Relaxed structures: Fm-3m Al(110) on F-43m LiAlSi(110)

9 cells of Al(110) on 4 of LiAlSi(110), with [1-1-4] along [1-10]; the film is strained by −1.0% and −1.0% in the plane and +1.1% along its normal. The learned potential PET-MAD placed the film on the substrate, for up to three pairs of terminations. DFT then relaxed up to 6 Å on each side of the interface, with the rest of the substrate held and the rest of the film rigid, and the same atoms of each slab alone.

The interface (Al125Li44Si44), relaxed in r2SCAN+rVV10:
213
Lattice="8.3562 0 0 0 11.8175 0 0 0 48" pbc="T T F"
Li 0.003 0.161 6.7
Li 4.181 0.161 6.7
Li 0.003 6.07 6.7
Li 4.181 6.07 6.7
Si 2.091 4.47 6.951
Si 6.269 4.47 6.951
Si 2.091 10.379 6.951
Si 6.269 10.379 6.951
Al 0.001 3.345 7.487
Al 4.179 3.345 7.487
Al 0.001 9.253 7.487
Al 4.179 9.253 7.487
Si 0.004 1.431 9.087
Si 4.182 1.431 9.087
Al 2.093 5.857 9.056
Al 6.271 5.857 9.056
Si 0.004 7.339 9.087
Si 4.182 7.339 9.087
Al 2.093 11.766 9.056
Al 6.271 11.766 9.056
Li 2.09 2.922 9.153
Li 6.268 2.922 9.153
Li 2.09 8.831 9.153
Li 6.268 8.831 9.153
Li 0.001 0.005 11.189
Li 4.179 0.005 11.189
Al 0.002 2.965 11.179
Al 4.18 2.965 11.179
Si 2.091 4.444 11.204
Si 6.269 4.444 11.204
Li 0.001 5.914 11.189
Li 4.179 5.914 11.189
Al 0.002 8.874 11.179
Al 4.18 8.874 11.179
Si 2.091 10.353 11.204
Si 6.269 10.353 11.204
Al 2.089 0 13.265
Al 6.267 0 13.265
Si 0 1.477 13.265
Si 4.178 1.477 13.265
Li 2.089 2.954 13.265
Li 6.267 2.954 13.265
Al 2.089 5.909 13.265
Al 6.267 5.909 13.265
Si 0 7.386 13.265
Si 4.178 7.386 13.265
Li 2.089 8.863 13.265
Li 6.267 8.863 13.265
Li 0 0 15.354
Li 4.178 0 15.354
Al 0 2.954 15.354
Al 4.178 2.954 15.354
Si 2.089 4.432 15.354
Si 6.267 4.432 15.354
Li 0 5.909 15.354
Li 4.178 5.909 15.354
Al 0 8.863 15.354
Al 4.178 8.863 15.354
Si 2.089 10.34 15.354
Si 6.267 10.34 15.354
Al 2.089 0 17.443
Al 6.267 0 17.443
Si 0 1.477 17.443
Si 4.178 1.477 17.443
Li 2.089 2.954 17.443
Li 6.267 2.954 17.443
Al 2.089 5.909 17.443
Al 6.267 5.909 17.443
Si 0 7.386 17.443
Si 4.178 7.386 17.443
Li 2.089 8.863 17.443
Li 6.267 8.863 17.443
Li 0 0 19.532
Li 4.178 0 19.532
Al 0 2.954 19.532
Al 4.178 2.954 19.532
Si 2.089 4.432 19.532
Si 6.267 4.432 19.532
Li 0 5.909 19.532
Li 4.178 5.909 19.532
Al 0 8.863 19.532
Al 4.178 8.863 19.532
Si 2.089 10.34 19.532
Si 6.267 10.34 19.532
Al 2.089 0 21.621
Al 6.267 0 21.621
Si 0 1.477 21.621
Si 4.178 1.477 21.621
Li 2.089 2.954 21.621
Li 6.267 2.954 21.621
Al 2.089 5.909 21.621
Al 6.267 5.909 21.621
Si 0 7.386 21.621
Si 4.178 7.386 21.621
Li 2.089 8.863 21.621
Li 6.267 8.863 21.621
Li 4.168 0.007 23.703
Al 4.174 2.948 23.723
Al 0.009 2.977 23.681
Si 2.094 4.435 23.701
Si 6.279 4.441 23.7
Li 0.008 5.937 23.735
Li 4.182 5.902 23.697
Al 0.007 8.859 23.74
Al 4.161 8.854 23.707
Si 2.082 10.331 23.704
Si 6.257 10.333 23.685
Li 0.002 11.801 23.672
Al 6.283 0.012 25.724
Si 0.006 1.471 25.747
Li 6.204 2.92 25.714
Li 6.305 8.797 25.693
Al 2.122 0.003 25.761
Si 4.149 1.442 25.831
Li 2.032 2.98 25.77
Al 2.041 5.91 25.792
Al 6.263 5.924 25.794
Si 4.168 7.353 25.781
Li 2.128 8.89 25.82
Si 0.035 7.397 25.889
Al 3.999 3.093 27.731
Si 6.396 10.288 27.689
Al 8.164 2.931 27.795
Si 6.102 4.385 27.767
Al 4.368 8.902 27.767
Li 0.123 11.775 27.803
Si 1.901 4.49 27.914
Si 2.33 10.42 27.91
Al 0.143 8.87 28.049
Li 4.032 6.162 28.062
Li 7.931 6.072 28.204
Li 5.578 0.837 28.374
Al 6.012 7.785 29.842
Al 1.744 6.244 29.937
Al 2.554 8.811 29.922
Al 3.247 11.608 30.007
Al 7.994 1.292 30.117
Al 5.467 5.043 30.099
Al 7.016 10.509 30.052
Al 4.264 2.354 30.216
Al 0.747 3.747 30.192
Al 0.114 8.351 31.095
Al 7.707 5.764 31.398
Al 3.926 6.958 31.448
Al 4.742 9.653 31.449
Al 1.016 10.942 31.434
Al 5.674 0.478 31.505
Al 1.98 1.733 31.529
Al 6.664 3.129 31.579
Al 3.017 4.374 31.557
Al 6.239 7.697 32.841
Al 2.42 8.956 32.849
Al 8.04 1.113 32.941
Al 1.556 6.407 32.9
Al 7.128 10.291 32.904
Al 3.37 11.579 32.933
Al 4.322 2.401 32.972
Al 0.64 3.767 32.978
Al 5.303 5.087 32.966
Al 5.728 0.441 34.336
Al 2.009 1.755 34.339
Al 6.663 3.089 34.347
Al 7.593 5.744 34.333
Al 3.88 7.044 34.323
Al 0.165 8.342 34.322
Al 4.789 9.623 34.303
Al 1.084 10.95 34.327
Al 2.94 4.409 34.35
Al 8.05 1.118 35.751
Al 4.336 2.431 35.751
Al 0.622 3.744 35.751
Al 5.265 5.057 35.751
Al 1.551 6.37 35.751
Al 6.193 7.683 35.751
Al 2.479 8.996 35.751
Al 7.122 10.309 35.751
Al 3.408 11.623 35.751
Al 5.728 0.46 37.2
Al 2.014 1.773 37.2
Al 6.657 3.086 37.2
Al 2.943 4.399 37.2
Al 7.585 5.713 37.2
Al 3.871 7.026 37.2
Al 0.158 8.339 37.2
Al 4.8 9.652 37.2
Al 1.086 10.965 37.2
Al 8.051 1.115 38.587
Al 4.337 2.428 38.587
Al 0.624 3.741 38.587
Al 5.266 5.054 38.587
Al 1.552 6.367 38.587
Al 6.194 7.68 38.587
Al 2.48 8.993 38.587
Al 7.123 10.306 38.587
Al 3.409 11.619 38.587
Al 5.729 0.452 40.063
Al 2.015 1.765 40.063
Al 6.657 3.078 40.063
Al 2.943 4.391 40.063
Al 7.585 5.705 40.063
Al 3.872 7.018 40.063
Al 0.158 8.331 40.063
Al 4.8 9.644 40.063
Al 1.086 10.957 40.063
Al 8.049 1.108 41.406
Al 4.335 2.421 41.406
Al 0.621 3.734 41.406
Al 5.263 5.047 41.406
Al 1.55 6.36 41.406
Al 6.192 7.673 41.406
Al 2.478 8.986 41.406
Al 7.12 10.299 41.406
Al 3.406 11.612 41.406

The strained slab of Fm-3m Al(110) alone (Al81), relaxed in r2SCAN+rVV10:
81
Lattice="8.3562 0 0 0 11.8175 0 0 0 25.6" pbc="T T F"
Al 8.054 1.127 7.129
Al 4.34 2.441 7.129
Al 0.626 3.754 7.129
Al 5.268 5.067 7.129
Al 1.554 6.38 7.129
Al 6.197 7.693 7.129
Al 2.483 9.006 7.129
Al 7.125 10.319 7.129
Al 3.411 11.632 7.129
Al 5.733 0.472 8.514
Al 2.019 1.785 8.514
Al 6.661 3.098 8.514
Al 2.947 4.411 8.514
Al 7.59 5.724 8.514
Al 3.876 7.037 8.514
Al 0.162 8.35 8.514
Al 4.804 9.663 8.514
Al 1.09 10.976 8.514
Al 8.054 1.129 9.957
Al 4.34 2.442 9.957
Al 0.626 3.755 9.957
Al 5.268 5.068 9.957
Al 1.554 6.381 9.957
Al 6.197 7.694 9.957
Al 2.483 9.007 9.957
Al 7.125 10.32 9.957
Al 3.411 11.633 9.957
Al 5.733 0.475 11.363
Al 2.019 1.788 11.363
Al 6.661 3.101 11.363
Al 2.948 4.414 11.363
Al 7.59 5.727 11.363
Al 3.876 7.04 11.363
Al 0.162 8.353 11.363
Al 4.805 9.666 11.363
Al 1.091 10.979 11.363
Al 8.055 1.134 12.793
Al 4.341 2.447 12.793
Al 0.627 3.76 12.793
Al 5.27 5.073 12.793
Al 1.556 6.386 12.793
Al 6.198 7.699 12.793
Al 2.484 9.012 12.793
Al 7.127 10.325 12.793
Al 3.413 11.638 12.793
Al 5.733 0.476 14.242
Al 2.019 1.789 14.242
Al 6.662 3.102 14.242
Al 2.948 4.415 14.242
Al 7.59 5.728 14.242
Al 3.876 7.041 14.242
Al 0.163 8.354 14.242
Al 4.805 9.667 14.242
Al 1.091 10.98 14.242
Al 8.056 1.13 15.63
Al 4.342 2.443 15.63
Al 0.628 3.756 15.63
Al 5.271 5.069 15.63
Al 1.557 6.383 15.63
Al 6.199 7.696 15.63
Al 2.485 9.009 15.63
Al 7.128 10.322 15.63
Al 3.414 11.635 15.63
Al 5.734 0.468 17.105
Al 2.02 1.781 17.105
Al 6.662 3.094 17.105
Al 2.948 4.407 17.105
Al 7.59 5.72 17.105
Al 3.877 7.033 17.105
Al 0.163 8.346 17.105
Al 4.805 9.659 17.105
Al 1.091 10.972 17.105
Al 8.054 1.123 18.448
Al 4.34 2.436 18.448
Al 0.626 3.749 18.448
Al 5.269 5.062 18.448
Al 1.555 6.375 18.448
Al 6.197 7.688 18.448
Al 2.483 9.002 18.448
Al 7.125 10.315 18.448
Al 3.412 11.628 18.448
